Relaxed crystal structures

Sc3SeS3 (I4132), relaxed in r2SCAN+rVV10:
{"group": "I4_132", "cell": {"a": 10.535}, "sites": [["Sc", "24g", 0.125, 0.1358, 0.3858], ["Se", "8a", 0.125, 0.125, 0.125], ["S", "24h", 0.125, 0.3705, 0.8795]]}

Sc5Se5S2 (C2/m), relaxed in r2SCAN+rVV10:
{"group": "C2/m", "cell": {"a": 12.442, "b": 3.711, "c": 11.344, "beta": 104.96}, "sites": [["Sc", "2a", 0, 0, 0], ["Sc", "4i", 0.1102, 0, 0.4147], ["Sc", "4i", 0.3105, 0, 0.1894], ["Se", "2d", 0, 0.5, 0.5], ["Se", "4i", 0.2557, 0, 0.6459], ["Se", "4i", 0.3397, 0, 0.9483], ["S", "4i", 0.0382, 0, 0.7885]]}

Sc3S2 (R-3m), relaxed in r2SCAN+rVV10:
{"group": "R-3m", "cell": {"a": 3.575, "c": 26.261}, "sites": [["Sc", "3a", 0, 0, 0], ["Sc", "6c", 0, 0, 0.2156], ["S", "6c", 0, 0, 0.392]]}

Sc3S2 (R-3m), relaxed in PBEsol:
{"group": "R-3m", "cell": {"a": 3.551, "c": 25.917}, "sites": [["Sc", "3a", 0, 0, 0], ["Sc", "6c", 0, 0, 0.2161], ["S", "6c", 0, 0, 0.3923]]}

Sc4Se3S (Cmmm), relaxed in r2SCAN+rVV10:
{"group": "Cmmm", "cell": {"a": 7.642, "b": 10.774, "c": 3.792}, "sites": [["Sc", "4g", 0.2257, 0, 0], ["Sc", "4j", 0, 0.2353, 0.5], ["Se", "2c", 0.5, 0, 0.5], ["Se", "4e", 0.25, 0.25, 0], ["S", "2d", 0, 0, 0.5]]}

Sc4SeS4 (C2/m), relaxed in r2SCAN+rVV10:
{"group": "C2/m", "cell": {"a": 12.361, "b": 3.7, "c": 9.112, "beta": 120.03}, "sites": [["Sc", "4i", 0.2087, 0, 0.3133], ["Sc", "4i", 0.3985, 0, 0.1138], ["Se", "2a", 0, 0, 0], ["S", "4i", 0.2037, 0, 0.8024], ["S", "4i", 0.3971, 0, 0.6044]]}

Sc5S7 (C2/m), relaxed in r2SCAN+rVV10:
{"group": "C2/m", "cell": {"a": 12.008, "b": 3.57, "c": 11.031, "beta": 104.3}, "sites": [["Sc", "2a", 0, 0, 0], ["Sc", "4i", 0.1125, 0, 0.4224], ["Sc", "4i", 0.3004, 0, 0.1859], ["S", "2d", 0, 0.5, 0.5], ["S", "4i", 0.0395, 0, 0.7854], ["S", "4i", 0.259, 0, 0.6458], ["S", "4i", 0.3416, 0, 0.9488]]}

Sc6Se2S (P21/c), relaxed in r2SCAN+rVV10:
{"group": "P2_1/c", "cell": {"a": 6.119, "b": 6.75, "c": 10.539, "beta": 121.25}, "sites": [["Sc", "4e", 0.0825, 0.034, 0.2582], ["Sc", "4e", 0.2118, 0.6656, 0.0613], ["Sc", "4e", 0.4009, 0.1974, 0.0528], ["Se", "4e", 0.344, 0.129, 0.7757], ["S", "2a", 0, 0, 0]]}

Sc3Se (Cmcm), relaxed in r2SCAN+rVV10:
{"group": "Cmcm", "cell": {"a": 3.617, "b": 10.926, "c": 8.535}, "sites": [["Sc", "4c", 0, 0.0644, 0.25], ["Sc", "8f", 0, 0.3622, 0.0434], ["Se", "4c", 0, 0.763, 0.25]]}

Sc3S (Cmcm), relaxed in r2SCAN+rVV10:
{"group": "Cmcm", "cell": {"a": 3.525, "b": 10.853, "c": 8.278}, "sites": [["Sc", "4c", 0, 0.0713, 0.25], ["Sc", "8f", 0, 0.3595, 0.0492], ["S", "4c", 0, 0.758, 0.25]]}

Sc6Se2S (P-31m), relaxed in r2SCAN+rVV10:
{"group": "P-31m", "cell": {"a": 6.192, "c": 5.909}, "sites": [["Sc", "6k", 0.3251, 0, 0.2828], ["Se", "2c", "1/3", "2/3", 0], ["S", "1a", 0, 0, 0]]}

Sc2S (P-3m1), relaxed in r2SCAN+rVV10:
{"group": "P-3m1", "cell": {"a": 3.511, "c": 5.769}, "sites": [["Sc", "2d", "1/3", "2/3", 0.2736], ["S", "1a", 0, 0, 0]]}
